Relaxed surfaces of TiPt2O6 (Pmn21)

Miller indices refer to the conventional cell with roughly a = 3.1 Å, b = 13.7 Å, c = 4.5 Å. A slab's termination, or an adsorbate's site, needn't be the most stable one. Unless it was free, the lattice is the bulk crystal's, which may come from another functional.

A (010) slab (12 O, 4 Pt and 2 Ti atoms), relaxed in r2SCAN+U:
18
Lattice="3.0927 0 0 0 4.5053 0 0 0 27.8201" pbc="T T F"
O 1.546 0.665 7.287
Ti 0 0.132 8.188
O 1.546 3.477 8.896
O 0 1.312 9.639
Pt 1.546 2.291 10.461
O 0 3.368 11.126
O 1.546 1.087 12.093
Pt 0 0.013 12.773
O 1.546 3.421 13.42
O 0 1.169 14.401
Pt 1.546 2.266 15.048
O 0 3.34 15.727
O 1.546 1.116 16.694
Pt 0 0.038 17.359
O 1.546 3.565 18.181
O 0 1.224 18.924
Ti 1.546 2.384 19.633
O 0 2.918 20.534

A (031) slab (48 O, 16 Pt and 8 Ti atoms), relaxed in r2SCAN+U with the first 30 atoms held:
72
Lattice="3.0927 0 0 0 19.2997 0 0 0 26.861" pbc="T T F"
O 1.546 4.494 11.524
O 1.546 10.937 11.718
O 1.546 17.337 11.724
Pt 1.546 2.517 11.826
Pt 0 5.728 11.831
Pt 1.546 8.952 11.839
Ti 0 12.166 11.814
Ti 1.546 15.366 11.83
Pt 0 18.608 11.834
O 1.546 13.387 11.904
O 1.546 0.543 12.114
O 1.546 6.97 12.107
O 0 2.769 13.073
O 0 9.209 13.079
O 0 15.433 13.052
O 0 5.389 13.802
O 0 12.022 13.782
O 0 18.448 13.816
O 1.546 7.649 14.74
O 1.546 1.192 14.94
O 1.546 14.092 14.934
Pt 0 2.463 15.05
Pt 1.546 5.672 15.042
Pt 0 8.884 15.047
Ti 0 15.321 15.03
Ti 1.546 18.521 15.046
Pt 1.546 12.108 15.055
O 1.546 16.542 15.12
O 1.546 3.698 15.33
O 1.546 10.125 15.323
O 0 18.644 7.312
O 0 5.535 7.389
O 0 12.211 7.473
O 1.546 1.38 8.214
O 1.546 7.759 8.353
O 1.546 16.724 8.433
O 1.546 10.136 8.518
Ti 1.546 12.244 8.494
O 1.546 14.247 8.488
Pt 1.546 18.708 8.544
Pt 0 2.571 8.608
Pt 1.546 5.756 8.6
Pt 0 15.504 8.622
Ti 0 8.965 8.716
O 1.546 3.797 8.891
O 0 18.78 9.839
O 0 6.076 9.861
O 0 12.241 9.927
O 0 2.206 10.602
O 0 8.859 10.554
O 0 15.356 10.591
O 0 5.938 16.282
O 0 12.387 16.278
O 0 18.586 16.304
O 0 2.28 17.006
O 0 8.596 17.019
O 0 15.235 16.99
O 1.546 10.864 17.974
Ti 0 18.524 18.141
O 1.546 4.461 18.306
Pt 0 5.732 18.299
Pt 1.546 8.902 18.277
Pt 0 12.096 18.262
Pt 1.546 15.265 18.322
O 1.546 17.258 18.288
Ti 1.546 2.474 18.392
O 1.546 0.325 18.495
O 1.546 6.937 18.665
O 1.546 13.283 18.658
O 0 2.465 19.407
O 0 9.127 19.489
O 0 15.333 19.541

A (021) slab (36 O, 12 Pt and 6 Ti atoms), relaxed in r2SCAN+U with the first 19 atoms held:
54
Lattice="3.0927 0 0 0 16.4617 0 0 0 27.2786" pbc="T T F"
Pt 0 6.718 11.748
O 1.546 7.882 12.261
O 0 3.573 12.388
Pt 1.546 9.878 12.386
O 0 16.339 12.409
O 1.546 11.848 12.654
Ti 0 13.035 12.988
O 1.546 14.215 13.316
O 0 6 13.615
Ti 1.546 16.17 13.63
O 0 9.888 13.652
O 1.546 1.662 13.911
Pt 0 2.887 14.267
O 1.546 4.043 14.782
O 0 15.997 14.842
Pt 1.546 6.035 14.886
O 0 12.509 14.891
O 1.546 8.034 14.976
Pt 0 9.184 15.518
O 0 6.987 7.494
Pt 1.546 7.331 8.64
O 1.546 9.31 8.703
O 0 13.873 8.73
Ti 0 10.47 9.335
O 1.546 11.599 9.318
Ti 1.546 13.791 9.748
O 0 3.762 9.863
O 0 7.548 9.927
O 1.546 15.714 10.098
Pt 0 0.475 10.477
O 1.546 1.703 10.587
Pt 1.546 3.613 11.092
O 0 10.07 11.114
O 0 13.464 11.143
O 1.546 5.596 11.162
O 1.546 10.351 16.023
O 0 2.296 16.144
O 0 6.048 16.152
Pt 1.546 12.343 16.175
O 1.546 14.3 16.525
Ti 0 15.582 16.629
O 1.546 0.102 17.207
O 0 8.477 17.376
Ti 1.546 2.215 17.543
O 0 12.338 17.456
O 1.546 4.168 17.839
Pt 0 5.409 18.079
O 0 2 18.535
O 1.546 6.513 18.672
Pt 1.546 8.509 18.664
O 1.546 10.468 18.773
Pt 0 11.57 19.367
O 0 8.472 19.897
O 1.546 12.493 20.105
